Relaxed structures from a DFT study of an adlayer of N(CH3)2 on Al-terminated Al3Ti(110)

They can include metastable forms and reference structures, such as a clean host or a free molecule. Learned potentials proposed many of the starting structures, and made any amorphous part.

A slab (Al66C2H6NTi18), relaxed in rev-vdW-DF2 with the first 48 atoms held:
93
Lattice="10.842 0 0 -2.7105 12.9145 0 0 0 25" pbc="T T F"
Al 1.355 2.152 6
Al 4.066 2.152 6
Al 6.776 2.152 6
Al 9.487 2.152 6
Al -1.355 6.457 6
Al 1.355 6.457 6
Al 4.066 6.457 6
Al 6.776 6.457 6
Al -1.355 10.762 6
Al 1.355 10.762 6
Al 4.066 10.762 6
Al 6.776 10.762 6
Al 0 0 7.355
Ti 2.711 0 7.355
Al 5.421 0 7.355
Ti 8.132 0 7.355
Ti 0 4.305 7.355
Al 2.71 4.305 7.355
Ti 5.421 4.305 7.355
Al 8.132 4.305 7.355
Al 0 8.61 7.355
Ti 2.711 8.61 7.355
Al 5.421 8.61 7.355
Ti 8.131 8.61 7.355
Al 1.355 2.152 8.71
Al 4.066 2.152 8.71
Al 6.776 2.152 8.71
Al 9.487 2.152 8.71
Al -1.355 6.457 8.71
Al 1.355 6.457 8.71
Al 4.066 6.457 8.71
Al 6.776 6.457 8.71
Al -1.355 10.762 8.71
Al 1.355 10.762 8.71
Al 4.066 10.762 8.71
Al 6.776 10.762 8.71
Ti 0 0 10.066
Al 2.711 0 10.066
Ti 5.421 0 10.066
Al 8.132 0 10.066
Al 0 4.305 10.066
Ti 2.71 4.305 10.066
Al 5.421 4.305 10.066
Ti 8.132 4.305 10.066
Ti 0 8.61 10.066
Al 2.711 8.61 10.066
Ti 5.421 8.61 10.066
Al 8.131 8.61 10.066
Al 1.354 2.15 11.401
Al 4.067 2.151 11.401
Al 6.775 2.152 11.405
Al 9.488 2.151 11.406
Al -1.351 6.455 11.417
Al 1.366 6.452 11.432
Al 4.054 6.452 11.432
Al 6.771 6.455 11.418
Al -1.358 10.762 11.411
Al 1.354 10.764 11.397
Al 4.067 10.764 11.399
Al 6.779 10.762 11.412
Ti 2.711 8.654 12.726
Ti 2.709 0.012 12.785
Ti 8.133 0.002 12.781
Ti -0.005 4.294 12.77
Ti 5.426 4.294 12.77
Ti 8.131 8.607 12.787
Al 2.71 4.298 12.861
Al 5.422 0.01 12.952
Al 8.132 4.297 12.954
Al 0.016 8.598 13.005
Al 5.405 8.599 13.002
Al 8.131 12.911 12.961
Al 1.35 2.157 14.049
Al 1.353 10.78 14.043
Al 4.068 10.78 14.044
Al 4.068 2.16 14.052
Al 6.777 2.156 14.058
Al 9.489 2.153 14.058
Al 1.327 6.396 14.142
Al 4.094 6.395 14.14
Al 6.783 6.439 14.073
Al 9.479 6.439 14.074
Al -1.358 10.761 14.064
Al 6.78 10.761 14.064
N 2.712 6.379 15.598
H 2.709 8.496 15.818
H 2.716 4.27 15.877
C 2.709 7.594 16.447
C 2.714 5.189 16.48
H 1.818 5.185 17.124
H 3.611 5.187 17.124
H 1.813 7.614 17.092
H 3.604 7.616 17.094

A slab (Al66C2H6NTi18), relaxed in rev-vdW-DF2 with the first 48 atoms held:
93
Lattice="10.842 0 0 -2.7105 12.9145 0 0 0 25" pbc="T T F"
Al 1.355 2.152 6
Al 4.066 2.152 6
Al 6.776 2.152 6
Al 9.487 2.152 6
Al -1.355 6.457 6
Al 1.355 6.457 6
Al 4.066 6.457 6
Al 6.776 6.457 6
Al -1.355 10.762 6
Al 1.355 10.762 6
Al 4.066 10.762 6
Al 6.776 10.762 6
Al 0 0 7.355
Ti 2.711 0 7.355
Al 5.421 0 7.355
Ti 8.132 0 7.355
Ti 0 4.305 7.355
Al 2.71 4.305 7.355
Ti 5.421 4.305 7.355
Al 8.132 4.305 7.355
Al 0 8.61 7.355
Ti 2.711 8.61 7.355
Al 5.421 8.61 7.355
Ti 8.131 8.61 7.355
Al 1.355 2.152 8.71
Al 4.066 2.152 8.71
Al 6.776 2.152 8.71
Al 9.487 2.152 8.71
Al -1.355 6.457 8.71
Al 1.355 6.457 8.71
Al 4.066 6.457 8.71
Al 6.776 6.457 8.71
Al -1.355 10.762 8.71
Al 1.355 10.762 8.71
Al 4.066 10.762 8.71
Al 6.776 10.762 8.71
Ti 0 0 10.066
Al 2.711 0 10.066
Ti 5.421 0 10.066
Al 8.132 0 10.066
Al 0 4.305 10.066
Ti 2.71 4.305 10.066
Al 5.421 4.305 10.066
Ti 8.132 4.305 10.066
Ti 0 8.61 10.066
Al 2.711 8.61 10.066
Ti 5.421 8.61 10.066
Al 8.131 8.61 10.066
Al 1.356 2.15 11.378
Al 4.066 2.153 11.409
Al 6.776 2.155 11.378
Al -1.351 6.455 11.408
Al 1.358 6.456 11.41
Al 4.073 6.46 11.409
Al 6.78 6.455 11.408
Al -1.359 10.765 11.409
Al 1.348 10.759 11.409
Al 4.063 10.763 11.41
Al 6.772 10.764 11.408
Al 9.487 2.152 11.452
Ti 2.705 0.001 12.775
Ti 8.114 0.004 12.765
Ti 0.019 4.301 12.765
Ti 5.427 4.304 12.775
Ti 2.711 8.61 12.786
Ti 8.132 8.61 12.792
Al 10.826 0.025 12.965
Al 2.724 4.324 12.957
Al 8.148 4.28 12.966
Al 0.001 8.608 12.967
Al 5.421 8.611 12.967
Al 2.698 12.895 12.957
Al 6.75 2.13 14.013
Al 1.382 2.175 14.014
Al 4.066 2.152 14.058
Al -1.346 6.443 14.06
Al 1.356 6.454 14.062
Al 4.071 6.457 14.066
Al 6.779 6.456 14.062
Al -1.356 10.763 14.062
Al 1.351 10.763 14.066
Al 4.066 10.765 14.062
Al 6.768 10.777 14.06
Al 9.487 2.152 14.303
N 9.487 2.151 16.144
H 8.496 0.299 16.315
H -0.369 4.006 16.318
C 8.939 1.08 16.952
C 10.035 3.221 16.954
H 9.721 0.606 17.579
H 8.151 1.45 17.64
H -0.016 2.851 17.637
H 9.253 3.69 17.586

A slab (Al66C4H12N2Ti18), relaxed in rev-vdW-DF2 with the first 48 atoms held:
102
Lattice="10.842 0 0 -2.7105 12.9145 0 0 0 25" pbc="T T F"
Al 1.355 2.152 6
Al 4.066 2.152 6
Al 6.776 2.152 6
Al 9.487 2.152 6
Al -1.355 6.457 6
Al 1.355 6.457 6
Al 4.066 6.457 6
Al 6.776 6.457 6
Al -1.355 10.762 6
Al 1.355 10.762 6
Al 4.066 10.762 6
Al 6.776 10.762 6
Al 0 0 7.355
Ti 2.711 0 7.355
Al 5.421 0 7.355
Ti 8.132 0 7.355
Ti 0 4.305 7.355
Al 2.71 4.305 7.355
Ti 5.421 4.305 7.355
Al 8.132 4.305 7.355
Al 0 8.61 7.355
Ti 2.711 8.61 7.355
Al 5.421 8.61 7.355
Ti 8.131 8.61 7.355
Al 1.355 2.152 8.71
Al 4.066 2.152 8.71
Al 6.776 2.152 8.71
Al 9.487 2.152 8.71
Al -1.355 6.457 8.71
Al 1.355 6.457 8.71
Al 4.066 6.457 8.71
Al 6.776 6.457 8.71
Al -1.355 10.762 8.71
Al 1.355 10.762 8.71
Al 4.066 10.762 8.71
Al 6.776 10.762 8.71
Ti 0 0 10.066
Al 2.711 0 10.066
Ti 5.421 0 10.066
Al 8.132 0 10.066
Al 0 4.305 10.066
Ti 2.71 4.305 10.066
Al 5.421 4.305 10.066
Ti 8.132 4.305 10.066
Ti 0 8.61 10.066
Al 2.711 8.61 10.066
Ti 5.421 8.61 10.066
Al 8.131 8.61 10.066
Al 1.348 2.151 11.41
Al 4.073 2.153 11.411
Al 6.788 2.157 11.429
Al 9.476 2.155 11.429
Al -1.348 6.458 11.41
Al 1.366 6.454 11.429
Al 4.054 6.452 11.429
Al 6.769 6.457 11.411
Al -1.355 10.762 11.413
Al 1.35 10.763 11.4
Al 4.066 10.762 11.39
Al 6.781 10.761 11.4
Ti 2.709 8.651 12.723
Ti 5.423 12.873 12.723
Ti 2.71 0.014 12.789
Ti 0 4.305 12.759
Ti 5.421 4.305 12.76
Ti 8.132 8.595 12.789
Al 2.71 4.306 12.857
Al 8.133 4.304 12.857
Al 5.438 0.021 12.994
Al 10.825 0.007 13.001
Al 0.017 8.603 13.001
Al 5.404 8.589 12.993
Al 6.782 10.742 14.047
Al 1.35 10.783 14.047
Al 4.066 10.762 14.03
Al 1.359 2.175 14.063
Al 4.062 2.179 14.065
Al 6.751 2.217 14.138
Al 9.516 2.211 14.135
Al 1.327 6.399 14.135
Al 4.091 6.393 14.138
Al 6.781 6.431 14.065
Al 9.484 6.434 14.063
Al -1.355 10.762 14.067
N 8.136 2.233 15.599
N 2.707 6.377 15.599
H 8.13 0.115 15.816
H 2.711 8.495 15.817
H 2.705 4.269 15.88
H 8.138 4.341 15.88
C 8.137 1.017 16.446
C 2.704 7.593 16.446
C 8.144 3.42 16.48
C 2.701 5.189 16.48
H 7.245 0.997 17.097
H 9.038 0.992 17.085
H 7.254 3.422 17.134
H 9.047 3.423 17.116
H 1.801 5.187 17.119
H 3.594 5.187 17.131
H 1.804 7.617 17.085
H 3.596 7.613 17.097

A slab (Al66C4H12N2Ti18), relaxed in rev-vdW-DF2 with the first 48 atoms held:
102
Lattice="10.842 0 0 -2.7105 12.9145 0 0 0 25" pbc="T T F"
Al 1.355 2.152 6
Al 4.066 2.152 6
Al 6.776 2.152 6
Al 9.487 2.152 6
Al -1.355 6.457 6
Al 1.355 6.457 6
Al 4.066 6.457 6
Al 6.776 6.457 6
Al -1.355 10.762 6
Al 1.355 10.762 6
Al 4.066 10.762 6
Al 6.776 10.762 6
Al 0 0 7.355
Ti 2.711 0 7.355
Al 5.421 0 7.355
Ti 8.132 0 7.355
Ti 0 4.305 7.355
Al 2.71 4.305 7.355
Ti 5.421 4.305 7.355
Al 8.132 4.305 7.355
Al 0 8.61 7.355
Ti 2.711 8.61 7.355
Al 5.421 8.61 7.355
Ti 8.131 8.61 7.355
Al 1.355 2.152 8.71
Al 4.066 2.152 8.71
Al 6.776 2.152 8.71
Al 9.487 2.152 8.71
Al -1.355 6.457 8.71
Al 1.355 6.457 8.71
Al 4.066 6.457 8.71
Al 6.776 6.457 8.71
Al -1.355 10.762 8.71
Al 1.355 10.762 8.71
Al 4.066 10.762 8.71
Al 6.776 10.762 8.71
Ti 0 0 10.066
Al 2.711 0 10.066
Ti 5.421 0 10.066
Al 8.132 0 10.066
Al 0 4.305 10.066
Ti 2.71 4.305 10.066
Al 5.421 4.305 10.066
Ti 8.132 4.305 10.066
Ti 0 8.61 10.066
Al 2.711 8.61 10.066
Ti 5.421 8.61 10.066
Al 8.131 8.61 10.066
Al 1.347 2.144 11.437
Al 4.072 2.144 11.437
Al 6.768 2.145 11.437
Al 9.493 2.144 11.438
Al -1.353 6.46 11.402
Al 1.353 6.46 11.402
Al 4.068 6.46 11.402
Al 6.774 6.46 11.402
Al -1.353 10.758 11.4
Al 1.352 10.759 11.399
Al 4.068 10.758 11.4
Al 6.773 10.759 11.399
Ti -0.002 4.341 12.73
Ti 5.419 4.341 12.73
Ti 2.71 8.624 12.784
Ti 8.131 8.624 12.784
Ti -0.002 12.894 12.76
Ti 5.419 12.894 12.76
Al 2.709 12.901 12.857
Al 8.129 12.901 12.857
Al 2.709 4.286 13.041
Al 8.13 4.286 13.041
Al -0.001 8.615 12.951
Al 5.42 8.615 12.951
Al -1.355 6.471 14.048
Al 1.352 6.471 14.049
Al 4.065 6.472 14.048
Al 6.773 6.471 14.048
Al -1.352 10.771 14.049
Al 1.348 10.771 14.047
Al 4.069 10.771 14.049
Al 6.77 10.771 14.047
Al 1.374 2.076 14.151
Al 4.042 2.077 14.152
Al 6.795 2.076 14.152
Al 9.463 2.077 14.152
N -0.002 2.055 15.617
N 5.418 2.055 15.617
H -0.004 4.172 15.836
H 5.413 4.172 15.836
H 2.705 12.861 15.892
H 8.133 12.861 15.892
C -0.001 0.866 16.495
C 5.42 0.866 16.495
C -0.002 3.269 16.464
C 5.42 3.269 16.464
H 0.894 0.863 17.142
H 4.526 0.863 17.144
H 6.32 0.859 17.136
H 9.943 0.86 17.139
H 0.896 3.292 17.109
H 4.528 3.288 17.117
H 6.32 3.294 17.104
H 9.946 3.29 17.113

A slab (Al66C4H12N2Ti18), relaxed in rev-vdW-DF2 with the first 48 atoms held:
102
Lattice="10.842 0 0 -2.7105 12.9145 0 0 0 25" pbc="T T F"
Al 1.355 2.152 6
Al 4.066 2.152 6
Al 6.776 2.152 6
Al 9.487 2.152 6
Al -1.355 6.457 6
Al 1.355 6.457 6
Al 4.066 6.457 6
Al 6.776 6.457 6
Al -1.355 10.762 6
Al 1.355 10.762 6
Al 4.066 10.762 6
Al 6.776 10.762 6
Al 0 0 7.355
Ti 2.711 0 7.355
Al 5.421 0 7.355
Ti 8.132 0 7.355
Ti 0 4.305 7.355
Al 2.71 4.305 7.355
Ti 5.421 4.305 7.355
Al 8.132 4.305 7.355
Al 0 8.61 7.355
Ti 2.711 8.61 7.355
Al 5.421 8.61 7.355
Ti 8.131 8.61 7.355
Al 1.355 2.152 8.71
Al 4.066 2.152 8.71
Al 6.776 2.152 8.71
Al 9.487 2.152 8.71
Al -1.355 6.457 8.71
Al 1.355 6.457 8.71
Al 4.066 6.457 8.71
Al 6.776 6.457 8.71
Al -1.355 10.762 8.71
Al 1.355 10.762 8.71
Al 4.066 10.762 8.71
Al 6.776 10.762 8.71
Ti 0 0 10.066
Al 2.711 0 10.066
Ti 5.421 0 10.066
Al 8.132 0 10.066
Al 0 4.305 10.066
Ti 2.71 4.305 10.066
Al 5.421 4.305 10.066
Ti 8.132 4.305 10.066
Ti 0 8.61 10.066
Al 2.711 8.61 10.066
Ti 5.421 8.61 10.066
Al 8.131 8.61 10.066
Al 1.345 2.147 11.422
Al 4.063 2.149 11.415
Al 6.78 2.148 11.41
Al 9.498 2.147 11.427
Al 1.349 6.455 11.411
Al 4.072 6.455 11.421
Al 6.785 6.452 11.429
Al 9.472 6.453 11.425
Al -1.352 10.764 11.391
Al 1.358 10.762 11.409
Al 4.064 10.762 11.409
Al 6.773 10.763 11.39
Ti 0.001 4.334 12.72
Ti 8.129 8.665 12.724
Ti 8.128 0.004 12.775
Ti 5.414 4.293 12.778
Ti 2.709 8.61 12.785
Ti 0.01 12.905 12.764
Al 0.002 0.006 12.851
Al 8.143 4.296 12.903
Al 2.693 4.287 12.997
Al -0.018 8.606 12.996
Al 5.431 8.601 12.995
Al 2.713 12.905 12.954
Al -1.35 10.788 14.033
Al 6.77 10.786 14.03
Al 1.392 2.081 14.125
Al 4.08 2.135 14.069
Al 6.773 2.139 14.065
Al 9.481 2.114 14.149
Al -1.346 6.421 14.141
Al 4.052 6.442 14.077
Al 6.734 6.416 14.13
Al 1.354 6.454 14.061
Al 1.359 10.765 14.061
Al 4.066 10.764 14.062
N 0.038 2.045 15.609
N 8.099 6.428 15.603
H 8.127 8.549 15.784
H 8.103 12.846 15.841
H 0.095 4.153 15.889
H 8.084 4.327 15.931
C 8.088 7.658 16.428
C 0.032 0.836 16.462
C 0.134 3.231 16.489
C 8.036 5.262 16.509
H 7.168 7.707 17.038
H 0.955 0.784 17.066
H 10.006 0.851 17.144
H 1.085 3.22 17.052
H 7.091 5.267 17.081
H 8.959 7.676 17.106
H 10.146 3.239 17.216
H 8.876 5.285 17.224

A slab (Al66C4H12N2Ti18), relaxed in rev-vdW-DF2 with the first 48 atoms held:
102
Lattice="10.842 0 0 -2.7105 12.9145 0 0 0 25" pbc="T T F"
Al 1.355 2.152 6
Al 4.066 2.152 6
Al 6.776 2.152 6
Al 9.487 2.152 6
Al -1.355 6.457 6
Al 1.355 6.457 6
Al 4.066 6.457 6
Al 6.776 6.457 6
Al -1.355 10.762 6
Al 1.355 10.762 6
Al 4.066 10.762 6
Al 6.776 10.762 6
Al 0 0 7.355
Ti 2.711 0 7.355
Al 5.421 0 7.355
Ti 8.132 0 7.355
Ti 0 4.305 7.355
Al 2.71 4.305 7.355
Ti 5.421 4.305 7.355
Al 8.132 4.305 7.355
Al 0 8.61 7.355
Ti 2.711 8.61 7.355
Al 5.421 8.61 7.355
Ti 8.131 8.61 7.355
Al 1.355 2.152 8.71
Al 4.066 2.152 8.71
Al 6.776 2.152 8.71
Al 9.487 2.152 8.71
Al -1.355 6.457 8.71
Al 1.355 6.457 8.71
Al 4.066 6.457 8.71
Al 6.776 6.457 8.71
Al -1.355 10.762 8.71
Al 1.355 10.762 8.71
Al 4.066 10.762 8.71
Al 6.776 10.762 8.71
Ti 0 0 10.066
Al 2.711 0 10.066
Ti 5.421 0 10.066
Al 8.132 0 10.066
Al 0 4.305 10.066
Ti 2.71 4.305 10.066
Al 5.421 4.305 10.066
Ti 8.132 4.305 10.066
Ti 0 8.61 10.066
Al 2.711 8.61 10.066
Ti 5.421 8.61 10.066
Al 8.131 8.61 10.066
Al 1.357 2.15 11.403
Al 4.065 2.151 11.403
Al 6.773 2.155 11.395
Al 9.488 2.154 11.395
Al 1.366 6.449 11.424
Al -1.353 6.456 11.414
Al 4.053 6.45 11.428
Al 6.771 6.454 11.411
Al -1.362 10.761 11.42
Al 1.361 10.761 11.41
Al 4.08 10.758 11.426
Al 6.767 10.757 11.43
Ti 8.134 0.047 12.721
Ti 2.708 8.639 12.72
Ti 2.712 0.01 12.787
Ti -0.007 4.295 12.764
Ti 5.42 4.309 12.775
Ti 8.137 8.599 12.778
Al 2.707 4.297 12.858
Al 8.129 4.311 12.946
Al 5.408 8.601 12.902
Al 0.017 8.591 12.999
Al 2.73 12.909 12.997
Al 8.119 12.907 12.993
Al 6.772 2.177 14.039
Al 9.489 2.175 14.039
Al 1.353 2.156 14.051
Al 4.064 2.157 14.053
Al 1.319 6.382 14.126
Al 4.069 6.415 14.147
Al 6.776 6.447 14.066
Al 9.473 6.443 14.07
Al -1.342 10.747 14.076
Al 4.054 10.724 14.14
Al 6.819 10.719 14.128
Al 1.354 10.758 14.061
N 2.674 6.348 15.609
N 5.453 10.735 15.6
H 2.743 4.235 15.843
H 5.424 12.857 15.775
H 2.617 8.457 15.885
H 5.47 8.636 15.933
C 5.464 11.968 16.422
C 2.68 5.141 16.463
C 2.58 7.536 16.486
C 5.515 9.572 16.509
H 6.383 12.02 17.033
H 1.756 5.088 17.066
H 3.548 5.158 17.146
H 1.631 7.526 17.053
H 6.459 9.579 17.083
H 4.592 11.988 17.1
H 3.413 7.545 17.211
H 4.674 9.596 17.222

A slab (Al66C6H18N3Ti18), relaxed in rev-vdW-DF2 with the first 48 atoms held:
111
Lattice="10.842 0 0 -2.7105 12.9145 0 0 0 25" pbc="T T F"
Al 1.355 2.152 6
Al 4.066 2.152 6
Al 6.776 2.152 6
Al 9.487 2.152 6
Al -1.355 6.457 6
Al 1.355 6.457 6
Al 4.066 6.457 6
Al 6.776 6.457 6
Al -1.355 10.762 6
Al 1.355 10.762 6
Al 4.066 10.762 6
Al 6.776 10.762 6
Al 0 0 7.355
Ti 2.711 0 7.355
Al 5.421 0 7.355
Ti 8.132 0 7.355
Ti 0 4.305 7.355
Al 2.71 4.305 7.355
Ti 5.421 4.305 7.355
Al 8.132 4.305 7.355
Al 0 8.61 7.355
Ti 2.711 8.61 7.355
Al 5.421 8.61 7.355
Ti 8.131 8.61 7.355
Al 1.355 2.152 8.71
Al 4.066 2.152 8.71
Al 6.776 2.152 8.71
Al 9.487 2.152 8.71
Al -1.355 6.457 8.71
Al 1.355 6.457 8.71
Al 4.066 6.457 8.71
Al 6.776 6.457 8.71
Al -1.355 10.762 8.71
Al 1.355 10.762 8.71
Al 4.066 10.762 8.71
Al 6.776 10.762 8.71
Ti 0 0 10.066
Al 2.711 0 10.066
Ti 5.421 0 10.066
Al 8.132 0 10.066
Al 0 4.305 10.066
Ti 2.71 4.305 10.066
Al 5.421 4.305 10.066
Ti 8.132 4.305 10.066
Ti 0 8.61 10.066
Al 2.711 8.61 10.066
Ti 5.421 8.61 10.066
Al 8.131 8.61 10.066
Al 1.341 2.148 11.427
Al 4.059 2.147 11.402
Al 6.784 2.147 11.4
Al 9.5 2.148 11.427
Al 1.361 6.464 11.402
Al 4.083 6.461 11.423
Al 6.766 6.463 11.426
Al 9.48 6.463 11.41
Al -1.35 10.765 11.409
Al 1.366 10.767 11.419
Al 4.055 10.766 11.424
Al 6.771 10.763 11.405
Ti 5.425 4.247 12.736
Ti 0.003 4.349 12.736
Ti 2.71 8.582 12.719
Ti 2.706 0.001 12.752
Ti 8.139 8.634 12.779
Al 2.71 12.902 12.846
Ti 5.42 12.899 12.762
Al 10.84 -0.001 12.852
Al 5.409 8.619 12.897
Al 2.714 4.298 13.032
Al 8.138 4.303 13.032
Al 0.019 8.639 12.988
Al 4.068 2.106 14.05
Al 6.775 2.109 14.047
Al 1.383 2.085 14.128
Al 9.456 2.084 14.129
Al -1.343 6.495 14.063
Al 1.359 6.48 14.05
Al 4.055 6.5 14.133
Al 6.821 6.506 14.122
Al -1.365 10.787 14.061
Al 1.321 10.835 14.121
Al 4.071 10.8 14.146
Al 6.776 10.781 14.058
N -0.001 2.075 15.592
N 5.454 6.49 15.596
N 2.674 10.876 15.611
H 5.461 0.075 15.837
H -0.002 4.194 15.8
H 5.426 4.369 15.774
H 5.463 8.59 15.925
H 2.612 8.769 15.895
H 8.129 12.883 15.881
C -0.002 3.294 16.433
C 5.465 5.259 16.418
C -0.001 0.892 16.478
C 5.513 7.655 16.502
C 2.576 9.692 16.493
C 2.682 12.086 16.46
H 6.386 5.209 17.028
H 0.898 0.891 17.121
H 9.945 0.893 17.124
H 0.895 3.32 17.079
H 9.944 3.32 17.079
H 4.594 5.239 17.099
H 6.458 7.652 17.074
H 1.625 9.707 17.057
H 1.756 12.144 17.06
H 3.547 12.069 17.147
H 4.673 7.63 17.218
H 3.407 9.683 17.22

A slab (Al66C6H18N3Ti18), relaxed in rev-vdW-DF2 with the first 48 atoms held:
111
Lattice="10.842 0 0 -2.7105 12.9145 0 0 0 25" pbc="T T F"
Al 1.355 2.152 6
Al 4.066 2.152 6
Al 6.776 2.152 6
Al 9.487 2.152 6
Al -1.355 6.457 6
Al 1.355 6.457 6
Al 4.066 6.457 6
Al 6.776 6.457 6
Al -1.355 10.762 6
Al 1.355 10.762 6
Al 4.066 10.762 6
Al 6.776 10.762 6
Al 0 0 7.355
Ti 2.711 0 7.355
Al 5.421 0 7.355
Ti 8.132 0 7.355
Ti 0 4.305 7.355
Al 2.71 4.305 7.355
Ti 5.421 4.305 7.355
Al 8.132 4.305 7.355
Al 0 8.61 7.355
Ti 2.711 8.61 7.355
Al 5.421 8.61 7.355
Ti 8.131 8.61 7.355
Al 1.355 2.152 8.71
Al 4.066 2.152 8.71
Al 6.776 2.152 8.71
Al 9.487 2.152 8.71
Al -1.355 6.457 8.71
Al 1.355 6.457 8.71
Al 4.066 6.457 8.71
Al 6.776 6.457 8.71
Al -1.355 10.762 8.71
Al 1.355 10.762 8.71
Al 4.066 10.762 8.71
Al 6.776 10.762 8.71
Ti 0 0 10.066
Al 2.711 0 10.066
Ti 5.421 0 10.066
Al 8.132 0 10.066
Al 0 4.305 10.066
Ti 2.71 4.305 10.066
Al 5.421 4.305 10.066
Ti 8.132 4.305 10.066
Ti 0 8.61 10.066
Al 2.711 8.61 10.066
Ti 5.421 8.61 10.066
Al 8.131 8.61 10.066
Al 1.357 2.148 11.401
Al 4.066 2.15 11.402
Al 6.771 2.154 11.386
Al 9.491 2.153 11.387
Al 1.363 6.447 11.428
Al 4.058 6.448 11.434
Al 6.782 6.45 11.434
Al 9.48 6.449 11.426
Al -1.362 10.761 11.415
Al 1.363 10.761 11.415
Al 4.077 10.759 11.425
Al 6.765 10.759 11.424
Ti 8.131 0.061 12.721
Ti 0.002 4.284 12.749
Ti 2.706 8.633 12.728
Ti 8.135 8.634 12.728
Ti 2.711 0.013 12.786
Ti 5.419 4.302 12.767
Al 8.13 4.305 12.845
Al 2.711 4.289 12.853
Al 5.42 8.602 12.944
Al 0 8.584 13.038
Al 2.724 12.91 12.987
Al 8.118 12.911 12.987
Al 1.353 2.16 14.048
Al 4.069 2.159 14.05
Al 6.768 2.183 14.025
Al 9.495 2.185 14.027
Al -1.33 6.369 14.133
Al 1.333 6.366 14.133
Al 4.039 10.741 14.131
Al 6.803 10.738 14.13
Al -1.35 10.758 14.066
Al 1.349 10.759 14.066
Al 4.074 6.399 14.161
Al 6.768 6.403 14.165
N 2.68 6.322 15.625
N 8.167 6.32 15.626
N 5.421 10.788 15.602
H 5.427 12.913 15.732
H 8.094 4.208 15.847
H 2.751 4.209 15.851
H 2.611 8.428 15.904
H 8.245 8.426 15.91
H 5.403 8.7 15.988
C 5.425 12.037 16.397
C 2.687 5.113 16.473
C 8.161 5.109 16.472
C 2.584 7.506 16.504
C 8.268 7.502 16.508
C 5.415 9.651 16.542
H 4.527 12.089 17.041
H 6.322 12.083 17.041
H 9.086 5.05 17.073
H 1.762 5.056 17.076
H 1.637 7.489 17.075
H 9.214 7.48 17.081
H 3.553 5.128 17.159
H 7.295 5.124 17.159
H 3.419 7.52 17.226
H 7.431 7.519 17.229
H 4.526 9.695 17.195
H 6.313 9.677 17.184

A slab (Al66C6H18N3Ti18), relaxed in rev-vdW-DF2 with the first 48 atoms held:
111
Lattice="10.842 0 0 -2.7105 12.9145 0 0 0 25" pbc="T T F"
Al 1.355 2.152 6
Al 4.066 2.152 6
Al 6.776 2.152 6
Al 9.487 2.152 6
Al -1.355 6.457 6
Al 1.355 6.457 6
Al 4.066 6.457 6
Al 6.776 6.457 6
Al -1.355 10.762 6
Al 1.355 10.762 6
Al 4.066 10.762 6
Al 6.776 10.762 6
Al 0 0 7.355
Ti 2.711 0 7.355
Al 5.421 0 7.355
Ti 8.132 0 7.355
Ti 0 4.305 7.355
Al 2.71 4.305 7.355
Ti 5.421 4.305 7.355
Al 8.132 4.305 7.355
Al 0 8.61 7.355
Ti 2.711 8.61 7.355
Al 5.421 8.61 7.355
Ti 8.131 8.61 7.355
Al 1.355 2.152 8.71
Al 4.066 2.152 8.71
Al 6.776 2.152 8.71
Al 9.487 2.152 8.71
Al -1.355 6.457 8.71
Al 1.355 6.457 8.71
Al 4.066 6.457 8.71
Al 6.776 6.457 8.71
Al -1.355 10.762 8.71
Al 1.355 10.762 8.71
Al 4.066 10.762 8.71
Al 6.776 10.762 8.71
Ti 0 0 10.066
Al 2.711 0 10.066
Ti 5.421 0 10.066
Al 8.132 0 10.066
Al 0 4.305 10.066
Ti 2.71 4.305 10.066
Al 5.421 4.305 10.066
Ti 8.132 4.305 10.066
Ti 0 8.61 10.066
Al 2.711 8.61 10.066
Ti 5.421 8.61 10.066
Al 8.131 8.61 10.066
Al 1.351 2.154 11.401
Al 4.07 2.154 11.418
Al 6.784 2.158 11.418
Al 9.472 2.156 11.419
Al -1.339 6.461 11.42
Al 1.348 6.463 11.419
Al 4.062 6.459 11.418
Al 6.781 6.46 11.403
Al -1.365 10.768 11.425
Al 1.349 10.766 11.414
Al 4.069 10.764 11.407
Al 6.79 10.766 11.416
Ti 0.001 4.259 12.721
Ti 8.136 8.566 12.722
Ti 5.413 12.886 12.712
Ti 5.412 4.314 12.769
Ti 2.723 8.62 12.771
Ti 0.003 12.91 12.78
Al 10.826 0.002 12.893
Al 8.144 4.305 12.892
Al -0.004 8.614 12.896
Al 5.431 0.012 12.989
Al 2.695 4.316 12.989
Al 5.444 8.618 12.993
Al 1.351 2.149 14.049
Al 4.044 2.164 14.072
Al 6.724 2.206 14.11
Al 9.471 2.167 14.147
Al -1.341 6.475 14.145
Al 1.407 6.507 14.11
Al 4.085 6.467 14.072
Al 6.783 6.452 14.05
Al -1.335 10.779 14.136
Al 1.365 10.772 14.067
Al 4.061 10.762 14.056
Al 6.757 10.812 14.123
N 8.054 2.219 15.612
N 0.076 6.511 15.61
N 8.126 10.826 15.611
H 0.088 4.396 15.842
H 0.054 0.019 15.89
H 8.018 0.107 15.86
H 8.106 4.327 15.886
H 0.051 8.616 15.899
H 8.051 8.714 15.858
C 7.936 1.02 16.469
C 7.993 3.41 16.483
C 0.177 5.303 16.458
C 0.152 7.694 16.489
C 8.031 9.627 16.472
C 8.205 12.012 16.489
H 6.959 1.007 16.987
H 7.021 3.458 17.008
H 1.152 5.276 16.98
H 1.125 7.726 17.014
H 7.088 9.64 17.049
H -1.698 11.997 17.073
H 8.731 1.016 17.235
H 8.796 3.374 17.24
H -0.622 5.302 17.22
H -0.65 7.662 17.247
H -1.971 9.599 17.188
H 7.358 12.024 17.195
